Relaxed structures from a DFT study of interstitial Mo at the Frank partial of interstitial type in Si (Fd-3m)

They can include metastable forms and reference structures, such as a clean host or a free molecule. Learned potentials proposed many of the starting structures, and made any amorphous part.

The defect in the dipole's cell (MoSi624), relaxed in r2SCAN:
625
Lattice="20.0514 -20.3168 -0.0005 20.2121 20.3168 -0.0013 0 0 15.3992" pbc="T T T"
Si 25.355 -12.417 0.017
Si 25.371 -10.078 0.048
Si 18.657 -9.757 0.022
Si 14.128 -9.149 0.011
Si 20.907 -9.013 0.037
Si 14.147 -6.759 0.045
Si 29.982 -4.352 0.026
Si 27.668 0.555 0.008
Si 23.342 5.928 0.044
Si 25.571 6.819 0.015
Si 18.806 9.019 0.031
Si 21.052 9.776 0.009
Si 14.337 12.388 0.026
Si 16.611 12.96 -0.001
Si 27.657 -9.566 0.09
Si 27.657 -7.192 0.088
Si 20.938 -6.659 0.07
Si 29.944 -6.704 0.056
Si 23.22 -5.977 0.083
Si 16.386 -5.893 0.065
Si 23.279 -3.593 0.117
Si 16.403 -3.515 0.111
Si 25.576 -2.886 0.124
Si 11.809 -2.807 0.119
Si 18.684 -2.736 0.113
Si 21.059 2.755 0.102
Si 23.336 3.545 0.081
Si 16.467 3.597 0.123
Si 16.508 5.972 0.087
Si 9.785 6.539 0.123
Si 18.786 6.667 0.063
Si 12.053 7.109 0.106
Si 12.053 9.483 0.084
Si 14.33 10.043 0.054
Si 18.736 -0.364 0.17
Si 25.526 -0.44 0.189
Si 21.013 0.381 0.154
Si 14.18 2.882 0.156
Si 9.762 4.147 0.172
Si 14.19 0.465 0.269
Si 11.924 -0.298 0.424
Si 29.567 0.341 1.332
Si 8.285 -1.334 1.476
Si 5.996 -1.133 1.604
Si 5.942 1.127 1.662
Si 33.57 1.135 1.742
Si 22.054 18.353 1.747
Si 19.722 -19.147 1.771
Si 6.381 -4.75 1.846
Si 8.504 -3.625 1.845
Si 35.649 -1.915 1.819
Si 33.478 -1.123 1.825
Si 3.829 1.951 1.753
Si 37.786 1.979 1.767
Si 22.118 16.013 1.842
Si 19.903 19.159 1.778
Si 24.113 -16.069 1.879
Si 17.554 -15.995 1.862
Si 19.749 -15.206 1.871
Si 26.442 -13.269 1.942
Si 13.099 -13.133 1.893
Si 19.753 -12.875 1.907
Si 15.284 -12.194 1.907
Si 21.988 -12.155 1.923
Si 15.29 -9.844 1.935
Si 10.818 -9.546 1.898
Si 10.863 -7.172 1.891
Si 33.317 -4.746 1.933
Si 35.6 -4.235 1.887
Si 31.181 3.873 1.921
Si 6.359 4.726 1.902
Si 33.334 4.873 1.876
Si 26.735 6.083 1.943
Si 28.85 7.257 1.894
Si 22.202 9.041 1.937
Si 28.892 9.631 1.889
Si 24.427 9.909 1.916
Si 17.705 12.152 1.921
Si 24.431 12.264 1.885
Si 19.936 12.887 1.898
Si 26.613 13.244 1.869
Si 19.925 15.219 1.863
Si 28.746 -10.476 2.019
Si 22.013 -9.82 1.958
Si 24.29 -9.21 1.977
Si 17.52 -9.003 1.951
Si 31.017 -7.572 2.014
Si 24.314 -6.848 2.003
Si 17.539 -6.644 1.986
Si 26.597 -6.257 2.023
Si 12.99 -6.019 1.973
Si 19.803 -5.876 1.999
Si 26.643 -3.848 2.045
Si 12.98 -3.586 2.034
Si 19.842 -3.513 2.034
Si 22.135 -2.785 2.042
Si 15.245 -2.735 2.043
Si 24.504 2.774 2.013
Si 19.903 3.531 2.025
Si 26.763 3.645 1.97
Si 19.93 5.895 1.99
Si 13.121 6.183 2.036
Si 22.191 6.678 1.969
Si 15.398 6.815 2.01
Si 8.698 7.466 2.034
Si 15.418 9.178 1.98
Si 17.69 9.815 1.954
Si 10.969 10.382 2.013
Si 13.251 13.241 1.957
Si 29.008 -3.71 2.075
Si 22.161 -0.406 2.085
Si 17.593 0.421 2.104
Si 24.429 0.374 2.105
Si 17.614 2.796 2.05
Si 10.798 3.143 2.131
Si 13.081 3.781 2.072
Si 15.323 -0.342 2.167
Si 31.402 1.631 2.312
Si 10.878 0.71 2.426
Si 29.608 -1.583 2.583
Si 8.82 -0.067 3.337
Si 5.012 -1.917 3.551
Si 7.143 1.593 3.582
Si 34.67 1.944 3.617
Si 20.736 -18.345 3.702
Si 32.108 -1.472 3.714
Si 2.853 -1.156 3.66
Si 36.776 -1.145 3.692
Si 2.823 1.155 3.677
Si 36.814 1.17 3.695
Si 18.871 18.354 3.697
Si 20.823 -16.004 3.791
Si 23.041 -15.273 3.807
Si 16.468 -15.218 3.792
Si 23.075 -12.962 3.845
Si 16.44 -12.893 3.826
Si 18.653 -12.093 3.837
Si 11.966 -10.184 3.832
Si 7.575 -7.677 3.799
Si 9.714 -6.521 3.807
Si 5.174 -4.204 3.762
Si 9.73 -4.135 3.792
Mo 30.085 0.295 3.832
Si 7.445 3.874 3.823
Si 34.513 4.243 3.784
Si 32.138 7.78 3.824
Si 25.588 9.205 3.842
Si 27.746 10.279 3.82
Si 21.05 12.118 3.825
Si 23.261 12.932 3.807
Si 16.612 12.957 3.842
Si 16.629 15.274 3.807
Si 23.218 15.253 3.771
Si 18.844 16.011 3.784
Si 25.355 -12.417 3.869
Si 25.372 -10.078 3.902
Si 18.663 -9.751 3.872
Si 27.656 -9.568 3.941
Si 14.133 -9.137 3.864
Si 20.913 -9.008 3.887
Si 14.149 -6.751 3.897
Si 20.945 -6.656 3.919
Si 23.229 -5.977 3.933
Si 16.388 -5.888 3.915
Si 32.244 -3.842 3.852
Si 27.979 2.93 3.916
Si 23.342 3.543 3.935
Si 29.996 4.337 3.872
Si 23.346 5.925 3.895
Si 16.507 5.972 3.937
Si 18.785 6.668 3.913
Si 29.977 6.687 3.851
Si 25.575 6.813 3.869
Si 18.805 9.02 3.881
Si 12.053 9.482 3.942
Si 21.051 9.777 3.859
Si 14.33 10.039 3.905
Si 14.339 12.383 3.877
Si 27.662 -7.193 3.954
Si 29.955 -6.751 4.006
Si 23.289 -3.595 3.958
Si 16.404 -3.511 3.96
Si 25.597 -2.913 3.987
Si 11.808 -2.807 3.969
Si 18.686 -2.734 3.962
Si 25.573 -0.481 4.034
Si 18.741 -0.363 4.019
Si 21.022 0.382 4.006
Si 21.063 2.755 3.95
Si 14.179 2.882 4.006
Si 16.466 3.597 3.973
Si 9.761 4.146 4.023
Si 9.784 6.539 3.976
Si 12.052 7.108 3.959
Si 29.997 -4.421 4.089
Si 14.186 0.465 4.119
Si 11.92 -0.298 4.275
Si 27.784 0.378 4.258
Si 8.284 -1.332 5.326
Si 5.995 -1.132 5.453
Si 33.608 -1.115 5.517
Si 5.938 1.128 5.511
Si 33.759 1.15 5.549
Si 31.525 1.514 5.478
Si 19.733 -19.147 5.63
Si 35.741 -1.94 5.601
Si 3.825 1.951 5.604
Si 37.804 1.984 5.633
Si 22.05 18.356 5.592
Si 19.897 19.159 5.615
Si 24.113 -16.068 5.729
Si 17.559 -15.989 5.712
Si 19.754 -15.202 5.722
Si 13.113 -13.145 5.739
Si 10.862 -7.166 5.747
Si 6.382 -4.75 5.696
Si 35.619 -4.249 5.735
Si 8.504 -3.624 5.695
Si 33.354 4.86 5.724
Si 24.432 12.264 5.734
Si 19.936 12.887 5.747
Si 26.614 13.244 5.72
Si 19.926 15.218 5.711
Si 22.118 16.017 5.689
Si 26.442 -13.269 5.794
Si 19.759 -12.871 5.759
Si 15.291 -12.194 5.756
Si 21.993 -12.149 5.774
Si 15.294 -9.844 5.785
Si 22.019 -9.814 5.809
Si 10.816 -9.538 5.757
Si 24.295 -9.196 5.828
Si 17.523 -9.002 5.801
Si 17.541 -6.643 5.835
Si 12.99 -6.016 5.825
Si 19.806 -5.874 5.847
Si 33.327 -4.733 5.762
Si 26.769 3.651 5.839
Si 31.249 3.785 5.755
Si 6.359 4.726 5.752
Si 19.93 5.895 5.838
Si 26.73 6.09 5.803
Si 22.191 6.677 5.817
Si 28.83 7.293 5.779
Si 22.203 9.04 5.785
Si 15.418 9.177 5.83
Si 28.882 9.656 5.763
Si 17.689 9.817 5.803
Si 24.428 9.907 5.764
Si 17.704 12.154 5.768
Si 13.257 13.249 5.8
Si 28.749 -10.473 5.873
Si 31.034 -7.602 5.917
Si 24.326 -6.833 5.857
Si 26.609 -6.231 5.876
Si 26.666 -3.822 5.914
Si 12.979 -3.585 5.885
Si 19.846 -3.511 5.879
Si 22.141 -2.785 5.886
Si 15.245 -2.735 5.892
Si 22.184 -0.407 5.924
Si 17.591 0.42 5.95
Si 17.615 2.795 5.898
Si 24.515 2.764 5.857
Si 19.904 3.531 5.872
Si 13.079 3.78 5.922
Si 13.12 6.182 5.888
Si 15.397 6.814 5.86
Si 8.697 7.469 5.886
Si 10.978 10.361 5.889
Si 28.954 -3.242 5.965
Si 15.322 -0.343 6.014
Si 24.468 0.359 5.962
Si 10.796 3.142 5.981
Si 29.077 -0.794 6.111
Si 10.874 0.708 6.278
Si 8.814 -0.067 7.19
Si 30.93 0.199 7.285
Si 5.011 -1.916 7.4
Si 7.135 1.592 7.433
Si 32.51 -1.56 7.498
Si 2.851 -1.156 7.507
Si 36.779 -1.144 7.527
Si 2.827 1.155 7.533
Si 34.689 1.95 7.491
Si 18.875 18.356 7.541
Si 20.741 -18.344 7.562
Si 20.827 -16.003 7.642
Si 16.478 -15.216 7.646
Si 5.175 -4.202 7.611
Si 9.728 -4.131 7.645
Si 36.827 1.17 7.563
Si 34.526 4.246 7.638
Si 23.218 15.258 7.618
Si 18.851 16.013 7.635
Si 23.045 -15.27 7.657
Si 23.08 -12.957 7.696
Si 16.443 -12.893 7.677
Si 25.36 -12.407 7.719
Si 18.655 -12.093 7.689
Si 11.966 -10.202 7.68
Si 18.663 -9.752 7.723
Si 14.131 -9.146 7.713
Si 20.912 -9.008 7.737
Si 7.569 -7.663 7.659
Si 14.148 -6.757 7.746
Si 9.712 -6.516 7.661
Si 32.253 -3.865 7.685
Si 7.443 3.873 7.674
Si 29.991 4.236 7.671
Si 23.342 5.922 7.744
Si 29.994 6.615 7.678
Si 25.568 6.817 7.723
Si 32.138 7.755 7.665
Si 18.805 9.02 7.728
Si 25.582 9.21 7.696
Si 21.05 9.778 7.706
Si 27.736 10.297 7.684
Si 21.05 12.119 7.673
Si 14.342 12.388 7.722
Si 23.258 12.939 7.652
Si 16.617 12.955 7.695
Si 16.639 15.271 7.66
Si 25.38 -10.065 7.751
Si 27.666 -9.547 7.791
Si 27.669 -7.166 7.803
Si 20.942 -6.657 7.769
Si 29.94 -6.618 7.822
Si 23.223 -5.974 7.782
Si 16.386 -5.892 7.764
Si 23.276 -3.596 7.811
Si 16.403 -3.514 7.807
Si 25.565 -2.891 7.828
Si 11.809 -2.807 7.82
Si 18.685 -2.736 7.807
Si 21.022 0.379 7.841
Si 21.063 2.753 7.795
Si 27.952 2.848 7.752
Si 23.343 3.538 7.777
Si 16.465 3.595 7.82
Si 16.507 5.97 7.785
Si 9.784 6.538 7.826
Si 18.783 6.668 7.76
Si 12.055 7.1 7.817
Si 12.058 9.47 7.807
Si 14.331 10.041 7.754
Si 29.957 -4.229 7.863
Si 25.623 -0.463 7.896
Si 18.74 -0.365 7.86
Si 27.929 0.29 7.934
Si 14.178 2.879 7.854
Si 9.759 4.145 7.873
Si 14.187 0.463 7.967
Si 11.921 -0.299 8.124
Si 8.274 -1.331 9.178
Si 5.983 -1.131 9.308
Si 31.379 1.386 9.302
Si 33.717 -1.102 9.423
Si 5.934 1.128 9.367
Si 33.667 1.162 9.375
Si 22.053 18.355 9.441
Si 19.736 -19.147 9.492
Si 6.377 -4.741 9.55
Si 8.501 -3.62 9.546
Si 35.822 -1.944 9.476
Si 3.821 1.951 9.463
Si 37.807 1.981 9.499
Si 22.122 16.015 9.541
Si 19.901 19.159 9.464
Si 24.112 -16.068 9.58
Si 17.564 -15.992 9.565
Si 19.757 -15.204 9.574
Si 26.444 -13.266 9.642
Si 13.093 -13.185 9.585
Si 19.759 -12.872 9.61
Si 15.276 -12.217 9.604
Si 21.994 -12.149 9.624
Si 15.285 -9.861 9.634
Si 10.817 -9.548 9.602
Si 17.514 -9.012 9.65
Si 10.864 -7.172 9.594
Si 33.327 -4.736 9.609
Si 35.62 -4.248 9.583
Si 31.202 3.693 9.574
Si 6.359 4.728 9.602
Si 33.323 4.807 9.568
Si 26.732 6.07 9.639
Si 28.845 7.254 9.605
Si 22.197 9.044 9.633
Si 28.891 9.629 9.601
Si 24.415 9.926 9.607
Si 17.71 12.15 9.618
Si 24.423 12.278 9.581
Si 19.94 12.888 9.597
Si 13.258 13.249 9.645
Si 26.607 13.255 9.574
Si 19.932 15.219 9.562
Si 28.75 -10.467 9.719
Si 22.019 -9.814 9.659
Si 24.295 -9.193 9.676
Si 31.016 -7.539 9.729
Si 24.322 -6.829 9.704
Si 17.534 -6.651 9.684
Si 26.603 -6.217 9.724
Si 12.99 -6.02 9.674
Si 19.797 -5.881 9.696
Si 26.645 -3.807 9.747
Si 12.981 -3.587 9.734
Si 19.834 -3.517 9.729
Si 22.122 -2.789 9.734
Si 15.246 -2.736 9.741
Si 17.612 2.795 9.745
Si 24.497 2.753 9.704
Si 19.899 3.531 9.716
Si 26.757 3.621 9.666
Si 19.925 5.896 9.686
Si 13.125 6.171 9.738
Si 22.183 6.68 9.662
Si 15.4 6.811 9.708
Si 8.699 7.473 9.734
Si 15.423 9.174 9.676
Si 17.694 9.814 9.653
Si 10.969 10.402 9.722
Si 28.923 -3.17 9.788
Si 22.161 -0.41 9.765
Si 17.593 0.419 9.796
Si 24.432 0.35 9.781
Si 10.798 3.14 9.831
Si 13.083 3.773 9.773
Si 15.323 -0.344 9.862
Si 28.876 -0.71 9.983
Si 10.878 0.707 10.126
Si 8.82 -0.067 11.037
Si 30.839 0.087 11.13
Si 4.995 -1.912 11.257
Si 32.514 -1.581 11.34
Si 7.145 1.593 11.281
Si 34.609 1.941 11.34
Si 20.729 -18.347 11.428
Si 2.831 -1.156 11.37
Si 36.821 -1.14 11.401
Si 2.817 1.155 11.392
Si 36.769 1.173 11.404
Si 18.906 18.358 11.405
Si 20.823 -16.005 11.497
Si 23.042 -15.271 11.509
Si 16.469 -15.225 11.494
Si 23.078 -12.959 11.546
Si 16.435 -12.902 11.526
Si 18.647 -12.099 11.537
Si 11.964 -10.211 11.526
Si 7.573 -7.671 11.5
Si 9.713 -6.518 11.507
Si 5.17 -4.198 11.466
Si 9.73 -4.132 11.492
Si 32.245 -3.878 11.533
Si 7.445 3.874 11.522
Si 29.974 4.194 11.511
Si 34.513 4.239 11.486
Si 29.997 6.587 11.517
Si 25.553 6.845 11.536
Si 32.132 7.743 11.51
Si 25.576 9.227 11.525
Si 27.742 10.286 11.519
Si 21.048 12.12 11.527
Si 23.257 12.937 11.509
Si 16.621 12.952 11.541
Si 16.644 15.268 11.505
Si 23.216 15.257 11.475
Si 18.854 16.014 11.484
Si 25.359 -12.408 11.568
Si 25.377 -10.067 11.599
Si 18.656 -9.758 11.571
Si 27.664 -9.548 11.638
Si 14.128 -9.152 11.561
Si 20.905 -9.015 11.586
Si 27.661 -7.168 11.644
Si 14.147 -6.761 11.595
Si 20.932 -6.664 11.618
Si 23.21 -5.983 11.63
Si 16.385 -5.894 11.614
Si 21.051 2.754 11.641
Si 27.901 2.849 11.607
Si 23.323 3.543 11.616
Si 23.336 5.928 11.586
Si 16.508 5.972 11.637
Si 18.785 6.668 11.613
Si 18.805 9.02 11.582
Si 12.057 9.474 11.63
Si 21.05 9.778 11.559
Si 14.334 10.035 11.598
Si 14.348 12.379 11.562
Si 29.927 -6.598 11.653
Si 29.935 -4.198 11.685
Si 23.254 -3.605 11.658
Si 16.402 -3.516 11.66
Si 25.535 -2.903 11.672
Si 11.81 -2.807 11.669
Si 18.684 -2.738 11.661
Si 25.513 -0.472 11.741
Si 18.734 -0.366 11.711
Si 21.011 0.38 11.688
Si 14.181 2.879 11.706
Si 16.468 3.596 11.672
Si 9.761 4.146 11.721
Si 9.785 6.539 11.673
Si 12.055 7.102 11.654
Si 27.759 0.289 11.776
Si 14.191 0.463 11.818
Si 11.925 -0.299 11.973
Si 8.281 -1.333 13.024
Si 31.299 1.338 13.149
Si 5.992 -1.131 13.153
Si 5.946 1.129 13.214
Si 33.597 1.148 13.241
Si 19.692 -19.147 13.346
Si 35.823 -1.945 13.328
Si 33.717 -1.117 13.269
Si 3.835 1.951 13.307
Si 22.035 18.358 13.312
Si 19.877 19.159 13.35
Si 24.114 -16.068 13.429
Si 17.547 -15.998 13.418
Si 19.745 -15.211 13.425
Si 13.085 -13.19 13.434
Si 10.818 -9.546 13.446
Si 10.863 -7.171 13.44
Si 33.343 -4.765 13.439
Si 6.38 -4.747 13.396
Si 35.627 -4.252 13.426
Si 8.503 -3.623 13.394
Si 37.747 1.973 13.355
Si 26.689 3.737 13.45
Si 31.195 3.659 13.416
Si 33.309 4.799 13.412
Si 28.849 7.256 13.44
Si 28.893 9.63 13.442
Si 24.43 12.265 13.434
Si 26.611 13.247 13.418
Si 19.923 15.223 13.418
Si 22.115 16.017 13.396
Si 26.443 -13.268 13.491
Si 19.749 -12.88 13.459
Si 15.269 -12.222 13.452
Si 21.984 -12.159 13.473
Si 15.282 -9.864 13.483
Si 22.007 -9.826 13.508
Si 24.281 -9.212 13.526
Si 17.512 -9.014 13.499
Si 31.027 -7.581 13.532
Si 17.534 -6.652 13.535
Si 12.99 -6.019 13.522
Si 19.798 -5.881 13.547
Si 24.473 2.774 13.545
Si 6.36 4.727 13.451
Si 19.93 5.894 13.538
Si 26.705 6.139 13.455
Si 22.189 6.678 13.515
Si 22.201 9.041 13.485
Si 15.419 9.179 13.529
Si 17.691 9.817 13.505
Si 24.425 9.909 13.462
Si 10.973 10.375 13.549
Si 17.704 12.155 13.474
Si 19.935 12.89 13.451
Si 13.265 13.227 13.485
Si 28.748 -10.472 13.565
Si 24.299 -6.854 13.552
Si 26.574 -6.259 13.572
Si 26.593 -3.864 13.587
Si 12.98 -3.587 13.584
Si 19.837 -3.517 13.584
Si 28.844 -3.236 13.622
Si 22.128 -2.787 13.591
Si 15.246 -2.736 13.592
Si 22.138 -0.406 13.623
Si 24.395 0.365 13.642
Si 17.615 2.795 13.599
Si 19.904 3.53 13.571
Si 13.082 3.779 13.621
Si 13.122 6.181 13.585
Si 15.399 6.815 13.56
Si 8.698 7.47 13.583
Si 28.707 -0.787 13.708
Si 15.325 -0.344 13.715
Si 17.595 0.419 13.65
Si 10.799 3.142 13.68
Si 10.88 0.708 13.975
Si 30.698 -0.204 14.782
Si 8.821 -0.07 14.886
Si 5.013 -1.917 15.102
Si 7.147 1.593 15.132
Si 32.506 -1.641 15.169
Si 2.855 -1.156 15.214
Si 2.827 1.155 15.228
Si 34.526 1.943 15.213
Si 20.74 -18.346 15.254
Si 20.824 -16.006 15.343
Si 16.454 -15.227 15.346
Si 7.574 -7.673 15.347
Si 5.174 -4.204 15.313
Si 9.73 -4.134 15.341
Si 36.729 -1.143 15.299
Si 36.702 1.173 15.269
Si 27.83 2.988 15.343
Si 29.976 4.198 15.343
Si 34.489 4.245 15.341
Si 23.218 15.253 15.322
Si 18.84 16.019 15.34
Si 18.838 18.365 15.284
Si 23.042 -15.274 15.357
Si 23.074 -12.962 15.394
Si 16.428 -12.901 15.376
Si 18.644 -12.099 15.387
Si 11.963 -10.205 15.373
Si 9.713 -6.52 15.355
Si 32.274 -3.938 15.366
Si 7.446 3.874 15.372
Si 29.997 6.591 15.36
Si 32.132 7.751 15.359
Si 25.584 9.209 15.391
Si 27.743 10.283 15.365
Si 21.05 12.117 15.376
Si 23.26 12.933 15.357
Si 16.629 15.277 15.366
